Relaxed point defects in Ag3Sn2Ge3P6 (I-43m)

Each is one defect in a periodic cell, named by the atoms that it adds and removes. Nearby atoms may have rearranged, and its site needn't be the most stable one. Unless it was free, the lattice is the bulk crystal's, which may come from another functional.

One interstitial Fe atom (Ag12FeGe12P24Sn8, charge -1, atomic moments summing to 1.3 μB), loosely relaxed in r2SCAN:
57
Lattice="0 0 -10.5423 0 10.5423 0 10.5423 0 0" pbc="T T T"
Ge 2.638 5.26 -10.535
Ge 5.268 7.889 -10.524
P 9.29 3.833 -9.274
P 6.696 1.36 -9.182
P 1.368 6.698 -9.182
P 3.845 9.219 -9.24
P 3.964 3.941 -9.14
P 6.642 6.607 -9.115
Fe 8.688 1.818 -8.724
Ag 0.11 10.452 -8.584
Sn 2.196 2.185 -8.356
Sn 8.411 8.393 -8.343
Ge 0 5.261 -7.916
Ge 5.276 10.536 -7.928
Sn 3.124 7.491 -7.42
Ag 5.226 5.293 -7.345
Sn 7.339 3.301 -7.241
P 9.289 1.268 -6.709
P 1.308 9.222 -6.67
P 3.964 1.401 -6.6
P 1.395 3.948 -6.593
P 9.118 6.545 -6.585
P 6.577 9.125 -6.597
Ge 2.638 0.006 -5.28
Ge -0.001 2.626 -5.28
Ag 3.177 5.267 -5.274
Ag 5.247 7.299 -5.279
Ge 10.523 7.886 -5.289
Ge 7.92 10.538 -5.3
Ag 5.226 3.197 -5.248
Ag 7.294 5.328 -5.214
P 9.118 3.958 -3.997
P 3.97 9.133 -3.98
P 6.642 1.426 -3.935
P 1.411 6.618 -3.924
P 9.208 9.194 -3.883
P 1.368 1.36 -3.844
Ag 5.247 5.264 -3.243
Sn 3.124 3.122 -3.051
Sn 7.445 7.451 -3.09
Ge 5.269 0.018 -2.652
Ge 10.523 5.253 -2.656
Sn 2.233 8.365 -2.177
Sn 8.411 2.199 -2.149
Ag 0.019 10.476 -2.138
P 6.577 3.945 -1.417
P 3.969 6.56 -1.408
P 3.845 1.303 -1.323
P 1.307 3.872 -1.321
P 9.208 6.658 -1.347
P 6.649 9.218 -1.323
Ag 0.108 1.957 -0.093
Ag 0.019 8.404 -0.065
Ag 2.075 10.441 -0.102
Ag 8.46 10.456 -0.086
Ge 5.277 2.614 -0.005
Ge 7.919 5.242 -0.004

One interstitial Fe atom (Ag12FeGe12P24Sn8, charge +1, atomic moments summing to 2.8 μB), relaxed in r2SCAN:
57
Lattice="0 0 -10.5423 0 10.5423 0 10.5423 0 0" pbc="T T T"
Ge 5.277 7.895 -10.532
P 6.709 1.386 -9.201
P 9.238 3.862 -9.246
P 3.94 3.978 -9.166
P 1.37 6.728 -9.182
P 3.864 9.239 -9.243
P 6.649 6.614 -9.131
Ag 0.028 0.024 -8.546
Sn 2.151 2.227 -8.404
Sn 8.454 8.38 -8.421
Ge 5.288 0.015 -7.961
Ge 0 5.297 -7.928
Sn 7.498 3.126 -7.416
Ag 5.266 5.267 -7.366
Sn 3.138 7.513 -7.403
P 9.259 1.303 -6.709
P 1.294 9.251 -6.689
P 3.865 1.47 -6.597
P 1.378 3.971 -6.606
P 9.133 6.593 -6.605
P 6.674 8.974 -6.598
Fe 5.434 0.041 -5.573
Ge 2.554 0.056 -5.257
Ge 10.535 2.648 -5.274
Ag 5.26 3.203 -5.287
Ag 3.187 5.269 -5.281
Ag 7.317 5.26 -5.293
Ag 5.282 7.264 -5.265
Ge 0.013 7.895 -5.278
Ge 7.992 10.476 -5.318
P 6.591 1.372 -3.953
P 9.126 3.977 -3.977
P 3.994 9.208 -4.015
P 1.445 6.639 -3.923
P 1.323 1.402 -3.802
P 9.251 9.195 -3.847
Ag 5.275 5.267 -3.239
Sn 7.451 7.46 -3.083
Sn 3.131 3.146 -3.045
Ge 0.011 5.284 -2.66
Ge 5.254 0.032 -2.566
Sn 8.411 2.205 -2.176
Sn 2.204 8.414 -2.156
Ag 0.001 10.535 -2.08
P 6.581 3.949 -1.446
P 3.969 6.599 -1.431
P 3.827 1.335 -1.269
P 1.309 3.886 -1.311
P 9.215 6.657 -1.335
P 6.668 9.217 -1.31
Ag 8.469 0.017 -0.024
Ag 0 2.06 -0.029
Ge 5.274 2.659 -0.006
Ge 2.634 5.315 -0.016
Ge 7.902 5.251 -0.023
Ag 0.009 8.443 -0.029
Ag 2.035 10.529 -0.023

One interstitial Fe atom (Ag12FeGe12P24Sn8, charge +3, atomic moments summing to 4.2 μB), relaxed in r2SCAN:
57
Lattice="0 0 -10.5423 0 10.5423 0 10.5423 0 0" pbc="T T T"
P 3.836 9.195 -9.278
P 6.721 1.383 -9.236
P 9.224 3.874 -9.248
P 3.95 3.967 -9.156
P 1.37 6.703 -9.197
P 6.642 6.63 -9.118
Ag 0.017 0.031 -8.529
Sn 2.164 2.22 -8.408
Sn 8.473 8.373 -8.401
Ge 5.299 10.511 -8.054
Ge 0.003 5.282 -7.933
Sn 7.458 3.143 -7.449
Ag 5.286 5.267 -7.368
Sn 3.129 7.464 -7.427
P 9.231 1.351 -6.716
P 1.293 9.207 -6.725
P 3.949 1.334 -6.619
P 1.4 3.957 -6.616
P 9.128 6.573 -6.608
P 6.582 9.092 -6.649
Fe 5.39 0.049 -5.29
Ge 7.985 0.01 -5.303
Ge 10.536 2.666 -5.284
Ag 5.271 3.169 -5.279
Ag 3.177 5.266 -5.267
Ag 7.32 5.281 -5.271
Ag 5.258 7.311 -5.282
Ge 0.01 7.878 -5.3
Ge 2.524 10.529 -5.273
P 9.137 3.986 -3.971
P 3.951 9.189 -3.957
P 6.646 1.457 -3.864
P 1.444 6.652 -3.923
P 9.233 9.2 -3.897
P 1.327 1.382 -3.847
Ag 5.281 5.275 -3.239
Sn 3.11 3.141 -3.091
Sn 7.458 7.463 -3.094
Ge 0.02 5.296 -2.658
Ge 5.283 0.047 -2.528
Sn 8.46 2.242 -2.13
Sn 2.183 8.385 -2.113
Ag 0.001 10.54 -2.099
P 6.594 3.97 -1.44
P 3.963 6.577 -1.441
P 3.829 1.359 -1.299
P 1.317 3.884 -1.33
P 9.219 6.678 -1.341
P 6.679 9.2 -1.309
Ag 2.035 0.004 -0.029
Ag 8.48 0.01 -0.023
Ag 0.013 2.069 -0.02
Ge 5.279 2.672 -0.022
Ge 2.646 5.288 -0.02
Ge 7.904 5.283 -0.013
Ge 5.274 7.867 -0.009
Ag 0.015 8.446 -0.022
